Relaxed structures: P42/mnm GeO2(110) on P21 Te2O5(001)

4 cells of GeO2(110) on 3 of Te2O5(001), with [1-11] along [1-10]; the film is strained by +3.9% and +1.4% in the plane and −0.5% along its normal. The learned potential PET-MAD placed the film on the substrate, for up to three pairs of terminations. DFT then relaxed up to 6 Å on each side of the interface, with the rest of the substrate held and the rest of the film rigid, and the same atoms of each slab alone.

The strained slab of P42/mnm GeO2(110) alone (48 Ge and 96 O atoms), relaxed in r2SCAN+rVV10:
144
Lattice="4.6808 5.3706 0 -9.3615 5.3706 0 0 0 32" pbc="T T F"
O -1.911 1.491 7.04
O -3.088 4.175 7.045
O -4.253 6.862 7.039
O -5.419 9.549 7.042
O 0.526 0.994 8.115
Ge -2.502 2.83 8.095
O -0.648 3.674 8.117
O -5.524 4.67 8.12
O 1.5 4.669 8.123
Ge -3.67 5.52 8.095
Ge 3.351 5.519 8.095
O -1.811 6.364 8.118
O -6.695 7.353 8.122
O 0.323 7.352 8.118
Ge -4.839 8.203 8.094
O -2.983 9.045 8.119
Ge 1.01 2.831 8.374
Ge -7.182 5.513 8.374
Ge -0.158 5.512 8.375
Ge -1.329 8.202 8.375
O -1.917 1.489 9.454
O -3.09 4.173 9.45
O -4.252 6.864 9.454
O -5.428 9.545 9.452
O 1.011 2.83 10.182
O -7.182 5.517 10.182
O -0.158 5.515 10.183
O -1.329 8.203 10.182
Ge -1.914 1.489 11.313
Ge -3.086 4.175 11.311
Ge -4.254 6.858 11.313
Ge -5.426 9.546 11.312
O -0.183 0.672 11.366
O -3.644 2.308 11.37
O -1.357 3.356 11.36
Ge -6.597 4.173 11.406
Ge 0.424 4.171 11.406
O -4.816 4.991 11.365
O 2.204 4.993 11.367
O -2.523 6.041 11.365
Ge -7.765 6.859 11.407
Ge -0.744 6.859 11.405
O -5.983 7.679 11.366
O -3.696 8.726 11.363
O 1.008 2.829 12.554
O -7.183 5.514 12.554
O -0.162 5.514 12.554
O -1.332 8.2 12.554
O -1.915 1.488 13.258
O -3.086 4.173 13.258
O -4.256 6.859 13.258
O -5.426 9.544 13.258
O 0.469 0.968 14.456
Ge -2.502 2.829 14.454
Ge 1.009 2.828 14.454
O -0.701 3.654 14.456
O -5.472 4.693 14.453
O 1.55 4.693 14.453
Ge -7.182 5.514 14.454
Ge -3.673 5.514 14.454
Ge -0.161 5.514 14.454
Ge 3.349 5.514 14.454
O -1.871 6.339 14.456
O -6.642 7.378 14.453
O 0.379 7.378 14.453
Ge -4.843 8.2 14.454
Ge -1.331 8.199 14.454
O -3.042 9.024 14.456
O -1.917 1.486 15.65
O -3.088 4.172 15.65
O -4.258 6.857 15.65
O -5.428 9.543 15.65
O 1.01 2.831 16.354
O -7.181 5.516 16.354
O -0.16 5.516 16.354
O -1.33 8.201 16.354
O -0.206 0.665 17.548
Ge -1.916 1.486 17.549
O -1.376 3.35 17.548
Ge -6.598 4.172 17.549
Ge -3.086 4.171 17.549
Ge 0.423 4.172 17.549
O -2.546 6.035 17.548
Ge -7.768 6.857 17.549
Ge -4.257 6.856 17.549
Ge -0.747 6.857 17.549
O -3.716 8.721 17.548
Ge -5.427 9.542 17.549
O -3.627 2.311 17.551
O -4.797 4.996 17.551
O 2.224 4.996 17.551
O -5.967 7.681 17.551
O 1.008 2.829 18.745
O -7.183 5.514 18.745
O -0.162 5.514 18.745
O -1.332 8.2 18.745
O -1.915 1.488 19.449
O -3.086 4.173 19.449
O -4.256 6.859 19.449
O -5.426 9.544 19.449
O 0.449 0.964 20.638
Ge -2.503 2.828 20.595
O -0.721 3.649 20.638
O -5.452 4.696 20.638
O 1.569 4.696 20.638
Ge -3.673 5.513 20.595
Ge 3.348 5.513 20.595
O -1.891 6.334 20.638
O -6.623 7.382 20.638
O 0.398 7.382 20.638
Ge -4.843 8.199 20.595
O -3.061 9.02 20.638
Ge 1.008 2.828 20.688
Ge -7.183 5.514 20.688
Ge -0.162 5.514 20.688
Ge -1.332 8.199 20.688
O -1.917 1.485 21.821
O -3.087 4.171 21.821
O -4.258 6.856 21.821
O -5.428 9.541 21.821
O 1.008 2.83 22.555
O -7.184 5.515 22.555
O -0.162 5.515 22.555
O -1.333 8.2 22.555
Ge -1.916 1.487 23.627
Ge -3.087 4.172 23.627
Ge -4.257 6.857 23.627
Ge -5.427 9.543 23.627
O -0.263 0.64 23.895
O -3.571 2.337 23.896
O -1.434 3.325 23.895
Ge -6.599 4.173 23.905
Ge 0.422 4.173 23.905
O -4.741 5.022 23.896
O 2.28 5.022 23.896
O -2.604 6.011 23.895
Ge -7.769 6.858 23.905
Ge -0.748 6.858 23.905
O -5.912 7.707 23.896
O -3.774 8.696 23.895
O 1.005 2.83 24.968
O -7.187 5.515 24.968
O -0.165 5.515 24.968
O -1.336 8.201 24.968
